Relaxed structures from a DFT study of Cu on Sn's site in free-standing monolayer 1T-SnS2

They can include metastable forms and reference structures, such as a clean host or a free molecule. Learned potentials proposed many of the starting structures, and made any amorphous part.

A slab (CuS72Sn35, charge +1), relaxed in r2SCAN+rVV10:
108
Lattice="21.931 0 0 -10.9655 18.9928 0 0 0 19" pbc="T T F"
S -0.287 0.586 7.567
S 19.811 1.327 7.82
S 16.437 1.069 8.224
S 0.08 4.297 8.192
S 18.216 4.329 8.191
S 7.335 16.869 8.217
S 9.118 1.055 8.313
S 12.781 1.071 8.267
S 3.61 4.152 8.304
S 7.291 4.204 8.294
S 10.954 4.235 8.286
S 14.603 4.252 8.258
S -1.842 7.432 8.254
S 1.852 7.405 8.278
S 5.485 7.38 8.275
S 9.141 7.4 8.291
S 12.79 7.418 8.302
S 16.43 7.44 8.288
S -3.658 10.577 8.318
S 0.01 10.568 8.291
S 3.671 10.561 8.281
S 7.334 10.573 8.29
S 10.984 10.591 8.334
S 14.623 10.588 8.342
S -1.822 13.73 8.328
S 1.837 13.725 8.286
S 5.506 13.718 8.266
S 9.196 13.763 8.323
S 0.001 16.889 8.305
S 3.659 16.892 8.255
S 5.404 0.987 8.414
S -5.473 13.728 8.368
S 12.826 13.752 8.385
S -7.244 16.917 8.439
S -3.646 16.886 8.382
S 11.119 16.909 8.378
Sn -1.827 3.21 9.553
Cu -10.809 18.791 9.627
Sn 14.625 0.015 9.715
Sn 12.8 3.183 9.739
Sn 16.449 3.189 9.683
Sn 7.319 6.341 9.745
Sn -0.025 6.394 9.692
Sn 3.671 6.374 9.749
Sn 18.257 6.357 9.723
Sn 5.5 9.523 9.746
Sn 3.675 12.68 9.744
Sn 1.853 15.839 9.747
Sn 5.498 15.837 9.704
Sn 7.289 18.952 9.694
Sn 10.994 0.009 9.762
Sn 5.491 3.158 9.775
Sn 9.15 3.177 9.762
Sn 1.793 3.35 9.841
Sn 10.97 6.347 9.757
Sn 14.618 6.349 9.752
Sn -5.484 9.508 9.791
Sn -1.824 9.522 9.757
Sn 1.842 9.526 9.752
Sn 9.149 9.515 9.768
Sn 12.795 9.512 9.796
Sn -7.296 12.657 9.842
Sn -3.629 12.658 9.808
Sn 0.023 12.674 9.767
Sn 7.33 12.691 9.758
Sn 10.978 12.689 9.831
Sn -1.786 15.826 9.808
Sn 9.155 15.874 9.781
Sn -3.591 18.987 9.834
Sn -9.097 15.816 9.905
Sn -5.426 15.783 9.861
Sn -7.13 18.852 10.079
S 0.057 1.828 10.734
S 9.195 18.059 11.012
S 18.336 2.122 11.066
S -1.788 5.22 11.126
S 3.587 2.116 11.205
S 10.979 2.123 11.218
S 14.649 2.126 11.178
S 5.459 5.277 11.21
S 9.127 5.283 11.22
S 12.795 5.282 11.216
S 16.461 5.273 11.191
S -3.63 8.428 11.226
S 0.007 8.445 11.206
S 7.302 8.444 11.214
S 10.957 8.444 11.241
S 14.624 8.441 11.249
S 3.665 8.455 11.218
S -1.794 11.604 11.249
S 1.853 11.618 11.224
S 5.496 11.624 11.215
S 9.128 11.621 11.248
S 0.046 14.777 11.244
S 3.684 14.791 11.2
S 7.31 14.809 11.207
S 1.86 17.954 11.21
S 5.49 17.953 11.171
S -9.199 18.051 11.162
S 7.311 2.121 11.254
S 1.8 5.345 11.261
S -5.456 11.601 11.282
S 12.798 11.612 11.291
S -7.269 14.773 11.341
S -3.599 14.755 11.3
S 10.947 14.797 11.31
S -1.768 17.947 11.273
S -5.339 17.886 11.433

A slab (CuS72Sn35, charge +1, net moment 2 μB), relaxed in r2SCAN+rVV10:
108
Lattice="21.931 0 0 -10.9655 18.9928 0 0 0 19" pbc="T T F"
S 1.022 1.181 7.838
S 20.909 1.181 7.838
S 9.116 1.038 8.046
S 12.814 1.038 8.045
S 3.584 4.181 8.047
S 7.283 4.202 8.024
S 10.965 4.213 8.021
S 14.648 4.202 8.022
S 18.347 4.181 8.045
S 0 4.425 8.042
S 9.131 7.392 8.045
S 12.799 7.392 8.044
S 5.373 0.982 8.138
S 16.558 0.982 8.136
S -1.827 7.441 8.095
S 1.827 7.44 8.095
S 5.463 7.384 8.059
S 16.467 7.385 8.058
S -3.661 10.574 8.1
S 0 10.57 8.113
S 3.661 10.573 8.1
S 7.31 10.566 8.095
S 10.965 10.575 8.099
S 14.62 10.566 8.095
S -5.498 13.727 8.117
S -1.833 13.723 8.112
S 1.832 13.723 8.111
S 5.497 13.727 8.116
S 9.144 13.746 8.145
S 12.787 13.747 8.145
S -3.676 16.875 8.125
S -0.001 16.87 8.088
S 3.676 16.875 8.124
S -7.314 16.937 8.183
S 7.313 16.936 8.181
S 10.966 16.952 8.243
Sn -1.72 3.233 9.522
Sn 1.72 3.233 9.523
Sn 5.45 3.16 9.486
Sn 9.13 3.167 9.488
Sn 12.8 3.167 9.487
Sn 16.48 3.16 9.483
Sn -3.641 6.344 9.527
Sn 3.641 6.344 9.529
Sn 7.303 6.325 9.497
Sn 10.965 6.327 9.491
Sn 14.628 6.325 9.496
Sn 9.139 9.492 9.542
Sn 12.791 9.492 9.541
Sn 0 18.99 9.52
Sn 0 6.418 9.586
Sn -1.839 9.525 9.576
Sn 1.839 9.525 9.577
Sn 5.487 9.499 9.554
Sn 16.444 9.499 9.553
Sn -3.659 12.66 9.579
Sn 0 12.668 9.578
Sn 3.659 12.66 9.579
Sn 7.323 12.662 9.59
Sn 10.965 12.668 9.605
Sn 14.607 12.662 9.591
Sn -5.473 15.787 9.604
Sn -1.823 15.822 9.575
Sn 1.822 15.822 9.575
Sn 5.473 15.787 9.603
Sn 9.166 15.847 9.63
Sn 12.765 15.847 9.631
Sn -3.629 18.988 9.557
Sn 3.628 18.988 9.555
Cu 10.965 18.939 9.653
Sn -7.176 18.863 9.827
Sn 7.176 18.863 9.824
S 3.556 2.109 10.933
S 18.374 2.108 10.931
S 0 2.069 10.951
S 7.285 2.116 10.969
S 10.966 2.116 10.956
S 14.646 2.115 10.967
S 16.466 5.25 10.96
S -1.83 5.288 11.018
S 1.829 5.289 11.019
S 5.465 5.25 10.962
S 9.13 5.261 10.955
S 12.801 5.261 10.954
S -3.666 8.437 11.02
S 3.666 8.438 11.021
S 7.309 8.414 10.994
S 10.965 8.413 10.99
S 14.621 8.414 10.993
S -5.489 11.604 11.039
S -1.831 11.617 11.049
S 1.831 11.618 11.049
S 5.489 11.605 11.039
S 9.137 11.586 11.045
S 12.793 11.586 11.045
S 0 14.779 11.046
S -9.216 18.044 10.973
S -1.81 17.951 11.019
S 1.81 17.951 11.018
S 9.215 18.045 10.972
S 0 8.48 11.056
S -7.312 14.787 11.071
S -3.643 14.763 11.057
S 3.643 14.763 11.056
S 7.312 14.788 11.07
S 10.965 14.762 11.11
S -5.374 17.887 11.162
S 5.374 17.888 11.16

A slab (CuS72Sn35, charge +1), relaxed in r2SCAN+rVV10:
108
Lattice="21.931 0 0 -10.9655 18.9928 0 0 0 19" pbc="T T F"
S 10.969 16.725 7.796
S 10.966 10.498 7.949
S 9.108 13.636 7.889
S 12.826 13.637 7.896
S 9.107 1.05 8.013
S 12.819 1.051 8.005
S 1.006 1.168 7.962
S 20.935 1.169 7.957
S 7.254 4.188 8.038
S 10.964 4.195 8.001
S 14.676 4.19 8.03
S 5.441 7.345 8.047
S 9.12 7.343 7.993
S 12.81 7.345 7.992
S 16.49 7.348 8.045
S 7.29 10.503 7.971
S 14.642 10.506 7.977
S -3.649 10.553 8.022
S 3.648 10.55 8.016
S -5.478 13.715 7.964
S -1.828 13.731 8.005
S 1.824 13.729 7.999
S 5.478 13.713 7.951
S -3.672 16.904 8.03
S -0.003 16.891 8.006
S 3.669 16.903 8.016
S -7.283 16.977 8.003
S 7.285 16.976 7.988
S 5.358 1.026 8.115
S 16.572 1.027 8.1
S -1.81 7.419 8.126
S 1.811 7.417 8.126
S -0.001 10.559 8.053
S 3.523 4.161 8.171
S 18.409 4.163 8.163
S 0.001 4.396 8.214
Sn 9.199 15.803 9.263
Sn 12.732 15.804 9.271
Sn 9.138 9.474 9.435
Sn 12.793 9.474 9.437
Sn 7.329 12.643 9.406
Sn 10.965 12.634 9.376
Sn 14.602 12.643 9.417
Sn -5.489 15.776 9.449
Sn 5.489 15.777 9.432
Cu 10.967 18.826 9.443
Sn 5.439 3.166 9.542
Sn 9.127 3.161 9.476
Sn 12.804 3.161 9.47
Sn 16.491 3.166 9.531
Sn 7.301 6.318 9.488
Sn 10.966 6.315 9.454
Sn 14.63 6.319 9.485
Sn -1.841 9.543 9.539
Sn 1.841 9.543 9.536
Sn 5.49 9.501 9.479
Sn 16.441 9.501 9.484
Sn -3.663 12.664 9.462
Sn 0 12.679 9.48
Sn 3.663 12.664 9.451
Sn -1.828 15.824 9.478
Sn 1.828 15.824 9.469
Sn -3.638 18.984 9.512
Sn 0 18.989 9.469
Sn 3.638 18.984 9.497
Sn -3.646 6.371 9.573
Sn 3.645 6.37 9.577
Sn 0 6.453 9.673
Sn -7.184 18.857 9.734
Sn 7.184 18.857 9.717
Sn -1.717 3.302 9.781
Sn 1.717 3.3 9.786
S -9.31 18.012 10.726
S 9.307 18.013 10.717
S -7.382 14.808 10.842
S 7.38 14.81 10.829
S 10.963 14.755 10.815
S 10.968 2.096 10.929
S 9.138 5.257 10.937
S 12.794 5.255 10.934
S 7.321 8.435 10.933
S 10.965 8.422 10.908
S 14.61 8.433 10.934
S -5.515 11.639 10.919
S 5.514 11.642 10.91
S 9.152 11.598 10.875
S 12.776 11.597 10.879
S -3.669 14.766 10.932
S 0.003 14.787 10.944
S 3.672 14.767 10.92
S 1.822 17.931 10.946
S 3.59 2.047 11.007
S 18.339 2.044 10.995
S 7.293 2.088 10.966
S 14.64 2.086 10.955
S 5.483 5.268 10.998
S 16.448 5.265 10.992
S -3.689 8.503 11.001
S 3.689 8.505 11
S -1.84 11.658 10.965
S 1.843 11.659 10.96
S -1.817 17.931 10.955
S -1.872 5.417 11.146
S 1.87 5.417 11.149
S 0.001 8.557 11.062
S -5.413 17.844 11.068
S 5.413 17.844 11.051
S -0.002 2.288 11.204

A slab (CuS72Sn35, charge +1), relaxed in r2SCAN+rVV10:
108
Lattice="21.931 0 0 -10.9655 18.9928 0 0 0 19" pbc="T T F"
S 9.874 15.26 7.539
S 9.34 13.323 7.87
S 11.057 10.424 8.237
S 7.329 10.504 8.17
S 5.494 13.776 8.188
S 5.41 1.049 8.296
S 9.109 1.053 8.31
S 12.791 1.076 8.343
S 7.273 4.191 8.308
S 10.966 4.202 8.33
S 5.458 7.348 8.278
S 9.145 7.333 8.269
S 12.83 7.334 8.338
S 1.811 7.389 8.348
S 14.662 10.505 8.328
S 0.001 10.562 8.323
S 3.656 10.56 8.252
S -5.464 13.707 8.332
S -1.826 13.727 8.316
S 12.902 13.715 8.28
S 1.823 13.75 8.27
S -7.377 16.841 8.293
S -3.677 16.887 8.295
S -0.021 16.906 8.306
S 3.61 16.948 8.278
S 7.196 17.077 8.272
S 16.441 1.148 8.359
S 3.564 4.164 8.389
S 14.639 4.224 8.387
S -0.013 4.252 8.448
S -1.817 7.391 8.393
S 16.479 7.354 8.386
S -3.64 10.551 8.352
S 1.578 0.992 8.48
S 20.281 1.023 8.511
S 18.338 4.183 8.464
Sn 7.279 12.618 9.583
Sn 11.052 12.559 9.647
Sn 3.574 0.012 9.736
Sn 7.294 6.31 9.748
Sn 9.156 9.449 9.681
Sn 5.479 9.48 9.694
Sn 3.657 12.679 9.689
Sn 5.436 15.893 9.679
Sn 9.038 16.043 9.733
Sn 7.268 0.005 9.763
Sn 10.944 0.013 9.789
Sn 14.613 0.036 9.815
Sn 18.255 0.119 9.795
Sn 5.433 3.158 9.796
Sn 9.111 3.159 9.777
Sn 12.784 3.17 9.826
Sn 3.636 6.33 9.801
Sn 10.964 6.305 9.786
Sn 14.631 6.314 9.848
Sn 12.823 9.429 9.785
Sn -5.449 9.472 9.823
Sn -1.809 9.506 9.825
Sn 1.839 9.511 9.774
Sn -7.255 12.596 9.781
Sn -3.625 12.659 9.804
Sn 0.014 12.674 9.77
Sn -5.454 15.824 9.767
Sn -1.826 15.837 9.775
Sn 1.815 15.851 9.757
Cu -0.018 0.137 9.86
Sn 16.453 3.203 9.888
Sn -3.627 6.335 9.88
Sn 0.007 6.355 9.882
Sn -8.984 15.71 9.869
Sn -1.761 3.189 10.007
Sn 1.751 3.174 9.971
S 7.399 14.771 11.025
S 10.902 14.774 10.995
S -9.397 17.944 10.993
S 5.532 11.65 11.122
S 9.135 11.632 11.054
S 9.356 18.063 11.064
S 7.273 2.094 11.238
S 5.481 5.282 11.246
S 9.113 5.274 11.236
S 10.943 8.439 11.225
S 3.695 8.491 11.222
S 7.316 8.466 11.165
S 1.875 11.645 11.21
S 12.785 11.603 11.216
S 0.018 14.786 11.234
S 3.702 14.782 11.172
S -5.568 17.922 11.209
S -1.867 17.939 11.237
S 5.51 17.93 11.249
S 3.645 2.055 11.29
S 10.932 2.106 11.262
S 14.602 2.109 11.311
S 12.77 5.274 11.293
S 16.445 5.297 11.347
S 1.865 5.352 11.344
S 14.624 8.445 11.293
S -3.643 8.476 11.315
S 0.032 8.499 11.295
S -5.468 11.607 11.279
S -1.799 11.635 11.27
S -7.26 14.74 11.313
S -3.65 14.785 11.252
S 1.822 17.936 11.25
S 18.259 2.104 11.371
S -1.832 5.356 11.388
S 0.006 2.22 11.461

A slab (CuS72Sn35, charge +1), relaxed in r2SCAN+rVV10:
108
Lattice="21.931 0 0 -10.9655 18.9928 0 0 0 19" pbc="T T F"
S 5.446 1.051 8.025
S 9.126 1.05 8.033
S 12.802 1.051 8.028
S 16.486 1.052 8.016
S 0.001 4.213 8.045
S 3.634 4.19 8.024
S 7.302 4.215 8.025
S 10.965 4.219 8.023
S 14.628 4.217 8.021
S 18.299 4.191 8.02
S -1.824 7.376 8.05
S 1.825 7.374 8.049
S 5.473 7.378 8.03
S 9.136 7.386 8.022
S 12.795 7.387 8.022
S 16.458 7.38 8.031
S -0.001 10.547 8.049
S -3.655 10.552 8.049
S 3.654 10.551 8.043
S 7.311 10.562 8.025
S 10.967 10.56 8.02
S 14.621 10.563 8.031
S 1.83 13.719 8.045
S 5.49 13.724 8.041
S 9.154 13.751 8.015
S 12.78 13.752 8.02
S -7.317 16.888 8.047
S -0.002 16.882 8.046
S 3.665 16.886 8.042
S 7.318 16.888 8.037
S 1.673 0.966 8.138
S 20.261 0.966 8.133
S -5.49 13.726 8.051
S -1.833 13.72 8.05
S -3.667 16.886 8.052
S 10.967 17.063 8.134
Cu 0 0 9.498
Sn 3.645 0 9.504
Sn 7.303 0 9.506
Sn 10.966 0 9.502
Sn 14.628 0 9.496
Sn 18.287 0 9.494
Sn -1.822 3.156 9.499
Sn 1.822 3.156 9.502
Sn 5.48 3.164 9.493
Sn 9.137 3.166 9.49
Sn 12.794 3.166 9.487
Sn 16.451 3.164 9.485
Sn -3.651 6.325 9.502
Sn 0 6.328 9.516
Sn 3.652 6.325 9.503
Sn 7.31 6.33 9.489
Sn 10.966 6.331 9.488
Sn 14.621 6.33 9.488
Sn -5.483 9.497 9.504
Sn -1.827 9.496 9.517
Sn 1.827 9.496 9.515
Sn 5.483 9.496 9.498
Sn 9.138 9.497 9.484
Sn 12.793 9.497 9.487
Sn -7.314 12.668 9.503
Sn -3.655 12.663 9.518
Sn 0 12.662 9.514
Sn 3.655 12.663 9.51
Sn 7.314 12.668 9.494
Sn 10.965 12.665 9.484
Sn -9.143 15.837 9.5
Sn -5.486 15.829 9.518
Sn -1.828 15.827 9.517
Sn 1.828 15.827 9.511
Sn 5.485 15.829 9.506
Sn 9.143 15.837 9.494
S -0.001 1.928 10.862
S 9.14 11.619 10.949
S -9.296 18.028 10.863
S 9.293 18.027 10.858
S 3.646 2.106 10.961
S 7.3 2.108 10.959
S 10.967 2.111 10.957
S 14.633 2.106 10.951
S 18.283 2.104 10.953
S -1.813 5.24 10.981
S 1.812 5.241 10.983
S 5.475 5.269 10.957
S 9.134 5.274 10.956
S 12.797 5.273 10.954
S 16.457 5.267 10.954
S -3.654 8.429 10.975
S 0.001 8.432 10.981
S 3.655 8.431 10.972
S 7.311 8.443 10.954
S 10.965 8.446 10.953
S 14.619 8.441 10.957
S -5.493 11.613 10.975
S -1.828 11.606 10.982
S 1.831 11.607 10.978
S 5.493 11.615 10.967
S 12.789 11.618 10.953
S -7.335 14.803 10.983
S -3.663 14.777 10.984
S 0.002 14.774 10.98
S 3.665 14.777 10.974
S 7.332 14.803 10.973
S 10.964 14.781 10.953
S -5.521 17.942 10.985
S -1.837 17.943 10.975
S 1.84 17.942 10.97
S 5.521 17.941 10.974

A slab (CuS72Sn35, charge +2, net moment 1 μB), relaxed in HSE06:
108
Lattice="21.9573 0 0 -10.9787 19.0156 0 0 0 19" pbc="T T F"
S 20.003 1.268 7.746
S 18.153 4.407 7.916
S 9.117 1.044 8.136
S 12.812 1.059 8.081
S 16.534 1.063 8.054
S 3.629 4.213 8.122
S 7.279 4.196 8.131
S 10.946 4.224 8.107
S 14.594 4.246 8.058
S 0.051 4.312 8.086
S 1.841 7.408 8.148
S 5.486 7.393 8.126
S 9.133 7.388 8.137
S 12.779 7.408 8.128
S -1.852 7.456 8.088
S 16.415 7.465 8.09
S -3.676 10.585 8.136
S 0.008 10.577 8.128
S 3.668 10.561 8.137
S -1.829 13.738 8.142
S 1.843 13.732 8.119
S 5.512 13.711 8.133
S 0 16.898 8.116
S 3.681 16.896 8.09
S 7.354 16.852 8.117
S 7.327 10.552 8.157
S 10.975 10.566 8.198
S 14.617 10.574 8.174
S -5.496 13.722 8.191
S 9.172 13.699 8.219
S -3.675 16.893 8.204
S 5.37 0.97 8.278
S -0.006 1.075 8.27
S 12.826 13.706 8.261
S -7.3 16.903 8.308
S 11.043 16.797 8.377
Sn 19.93 3.432 9.263
Sn 12.792 3.169 9.536
Sn 16.413 3.188 9.466
Sn 14.603 6.351 9.55
Sn 18.222 6.447 9.514
Sn 3.66 19.004 9.519
Sn 5.507 3.144 9.6
Sn 9.152 3.16 9.576
Sn 7.322 6.332 9.58
Sn 10.965 6.329 9.578
Sn 3.695 6.432 9.597
Sn -0.047 6.467 9.558
Sn 5.502 9.53 9.598
Sn 9.145 9.49 9.624
Sn 12.792 9.492 9.632
Sn 16.44 9.53 9.601
Sn -1.844 9.566 9.572
Sn 1.835 9.562 9.593
Sn -3.645 12.67 9.608
Sn 0.014 12.698 9.578
Sn 3.671 12.69 9.581
Sn 7.32 12.653 9.628
Sn -1.796 15.834 9.604
Sn 1.847 15.848 9.557
Sn 5.497 15.828 9.557
Sn 7.301 18.94 9.551
Sn -3.594 18.984 9.648
Sn 0.025 19.005 9.558
Sn 1.892 3.49 9.68
Sn 10.977 12.639 9.708
Sn 14.645 12.63 9.675
Sn -5.44 15.764 9.678
Sn 9.14 15.774 9.691
Sn 12.846 15.732 9.785
Sn -7.126 18.806 9.946
Cu 11.056 18.422 10
S 0.055 1.775 10.245
S 18.414 2.185 10.812
S -1.852 5.28 10.928
S 16.475 5.268 10.95
S 3.523 2.109 10.998
S 10.989 2.101 11.006
S 14.671 2.111 10.955
S 5.438 5.257 11.026
S 9.124 5.254 11.029
S 12.806 5.257 11.006
S 7.291 8.416 11.05
S 14.638 8.418 11.048
S -3.659 8.458 11.027
S -0.018 8.491 11.039
S -1.81 11.629 11.047
S 1.836 11.644 11.043
S 0.034 14.796 11.037
S 3.669 14.808 11.02
S 1.858 17.969 10.999
S 5.478 17.985 10.995
S 9.071 17.964 11.001
S 7.306 2.1 11.06
S 1.776 5.4 11.132
S 10.962 8.406 11.064
S 3.652 8.476 11.06
S -5.459 11.592 11.086
S 5.474 11.615 11.059
S 9.119 11.573 11.107
S 12.815 11.567 11.128
S -3.601 14.758 11.092
S 7.275 14.766 11.079
S -1.764 17.953 11.061
S -7.245 14.714 11.168
S 10.964 14.721 11.2
S -9.035 17.879 11.184
S -5.307 17.881 11.254

A slab (CuS72Sn35, charge +2, net moment 1 μB), relaxed in HSE06:
108
Lattice="21.9573 0 0 -10.9787 19.0156 0 0 0 19" pbc="T T F"
S 20.634 1.466 7.727
S 3.681 4.237 7.755
S 7.289 4.187 7.936
S -0.163 4.47 7.933
S 9.137 1.017 8.014
S 12.825 1.034 8.018
S 10.941 4.216 7.972
S 14.585 4.245 7.955
S 18.26 4.274 7.977
S 5.473 7.408 7.981
S 9.128 7.395 7.992
S 12.783 7.416 8.007
S 16.453 7.435 8.024
S 1.81 7.457 8.032
S 5.394 0.906 8.117
S 16.56 1.027 8.088
S 0.654 1.152 8.134
S -1.86 7.467 8.073
S -3.656 10.591 8.1
S 0.01 10.586 8.115
S 3.678 10.603 8.102
S 7.31 10.563 8.075
S 10.982 10.57 8.088
S 14.631 10.589 8.095
S 9.172 13.633 8.06
S -5.487 13.734 8.14
S -1.805 13.727 8.126
S 1.874 13.748 8.136
S -3.667 16.857 8.13
S 0.036 16.875 8.091
S 5.549 13.787 8.161
S 12.812 13.772 8.22
S 3.743 16.91 8.152
S -7.337 16.922 8.256
S 7.462 17.06 8.331
S 10.993 16.986 8.458
Sn 1.779 3.34 8.982
Sn 5.453 3.112 9.333
Sn 9.116 3.153 9.425
Sn 12.759 3.178 9.429
Sn 16.379 3.248 9.399
Sn 20.023 3.248 9.449
Sn 7.293 6.306 9.404
Sn 10.949 6.326 9.438
Sn 3.644 6.361 9.387
Sn 14.599 6.368 9.442
Sn 14.607 0.023 9.533
Sn -0.029 6.427 9.51
Sn 18.258 6.383 9.481
Sn 1.841 9.538 9.543
Sn 5.486 9.492 9.515
Sn 9.138 9.47 9.5
Sn 12.802 9.488 9.52
Sn 16.459 9.514 9.528
Sn 9.23 15.621 9.463
Sn -3.61 18.988 9.515
Sn 0.009 19.007 9.486
Sn -1.841 9.539 9.56
Sn -7.302 12.648 9.603
Sn 7.321 12.625 9.574
Sn 11.021 12.607 9.614
Sn -3.641 12.664 9.577
Sn 0.021 12.684 9.582
Sn 3.682 12.691 9.589
Sn -5.443 15.777 9.63
Sn -1.796 15.831 9.567
Sn 1.856 15.85 9.581
Sn 5.526 15.863 9.649
Sn 18.155 0.098 9.786
Sn -9.127 15.813 9.785
Cu -10.733 18.791 9.941
Sn -7.161 18.802 9.887
S 3.332 2.111 10.629
S 1.798 5.122 10.768
S 5.4 5.193 10.8
S 7.244 2.12 10.883
S 10.944 2.121 10.895
S 14.602 2.157 10.897
S 18.156 2.323 10.944
S -1.835 5.255 10.943
S 9.095 5.253 10.87
S 12.776 5.273 10.883
S 16.413 5.315 10.893
S 3.653 8.388 10.943
S 7.29 8.38 10.921
S 10.951 8.403 10.936
S -3.669 8.432 10.984
S 0.012 8.449 11.003
S 14.618 8.427 10.952
S -5.468 11.581 11.024
S -1.81 11.613 11.032
S 1.854 11.618 11.028
S 5.503 11.598 11.019
S 9.137 11.568 11.002
S 12.818 11.558 11.045
S -3.604 14.759 11.05
S 0.034 14.795 11.032
S 7.412 14.829 11.033
S -1.783 17.972 10.978
S 1.839 17.988 10.989
S -7.247 14.713 11.112
S 10.929 14.707 11.121
S 3.694 14.804 11.058
S 5.456 17.998 11.134
S -8.997 17.872 11.239
S -5.295 17.901 11.159
S 9.305 18.829 11.232
S -0.609 1.548 11.273

A slab (CuS72Sn35, charge +2, net moment 3 μB), relaxed in HSE06:
108
Lattice="21.9573 0 0 -10.9787 19.0156 0 0 0 19" pbc="T T F"
S -0.418 1.003 6.88
S 19.921 1.227 7.818
S 9.138 1.05 9.016
S 12.831 1.052 8.999
S 7.297 4.201 9.011
S 10.986 4.22 8.988
S 14.67 4.212 8.981
S 18.362 4.214 8.995
S 0.047 4.308 9.023
S -1.823 7.413 9.009
S 1.858 7.403 9.024
S 5.494 7.381 8.996
S 9.157 7.395 8.99
S 12.821 7.399 8.987
S 16.483 7.396 8.985
S -3.653 10.57 9.002
S 0.016 10.564 9.004
S 3.679 10.565 9.001
S 7.341 10.574 9.009
S 10.993 10.593 9.029
S 14.644 10.58 9.015
S -5.485 13.741 9.036
S -1.821 13.738 9.012
S 1.847 13.735 9.005
S 5.512 13.734 9.018
S 0.01 16.9 9.012
S 3.683 16.903 9.042
S 5.402 0.993 9.149
S 16.557 1 9.085
S 3.597 4.162 9.059
S 9.177 13.779 9.079
S 12.818 13.782 9.092
S -3.662 16.907 9.071
S 7.319 16.942 9.108
S -7.287 16.96 9.16
S 11.008 17.067 9.337
Sn 12.817 3.173 10.44
Sn 16.473 3.167 10.436
Sn 7.342 6.34 10.443
Sn 10.992 6.341 10.434
Sn 14.642 6.343 10.43
Sn 5.51 3.159 10.493
Sn 9.167 3.172 10.455
Sn -1.789 3.364 10.497
Sn -3.672 6.392 10.453
Sn 3.698 6.395 10.478
Sn 0.008 6.453 10.471
Sn -5.489 9.522 10.455
Sn -1.827 9.548 10.459
Sn 1.854 9.548 10.464
Sn 5.517 9.523 10.454
Sn 9.168 9.509 10.458
Sn 12.816 9.509 10.46
Sn -7.308 12.668 10.501
Sn -3.642 12.67 10.467
Sn 0.015 12.683 10.453
Sn 3.671 12.671 10.458
Sn 7.338 12.671 10.487
Sn 10.994 12.682 10.528
Sn -5.44 15.787 10.531
Sn -1.801 15.834 10.479
Sn 1.831 15.835 10.467
Sn 5.471 15.79 10.499
Sn -3.587 18.999 10.524
Sn 0.014 19.009 10.457
Sn 3.615 19.001 10.489
Sn 1.828 3.39 10.63
Sn -9.122 15.836 10.606
Sn 9.157 15.838 10.583
Sn 7.142 18.863 10.727
Sn -7.099 18.857 10.821
Cu 11 18.685 10.929
S 0.014 1.908 11.443
S 18.419 2.106 11.828
S 3.587 2.107 11.927
S 7.331 2.111 11.938
S 10.998 2.111 11.897
S 14.668 2.113 11.902
S 5.479 5.276 11.91
S 9.156 5.277 11.893
S 12.831 5.274 11.883
S 16.504 5.265 11.881
S 7.326 8.438 11.898
S 10.991 8.435 11.901
S 14.658 8.434 11.896
S -3.648 8.461 11.91
S 0.011 8.497 11.928
S 3.678 8.472 11.92
S -5.465 11.609 11.925
S -1.81 11.626 11.917
S 1.842 11.63 11.916
S 5.496 11.615 11.916
S 9.152 11.603 11.939
S 12.829 11.6 11.946
S 0.019 14.78 11.924
S 3.647 14.767 11.933
S -1.773 17.951 11.944
S 1.814 17.954 11.929
S -1.798 5.34 11.957
S 1.821 5.388 12.017
S -7.266 14.762 11.994
S -3.61 14.759 11.951
S 7.296 14.771 11.968
S 10.988 14.77 12.032
S -9.055 17.984 12.01
S 9.074 17.991 11.966
S -5.3 17.883 12.12
S 5.352 17.9 12.062
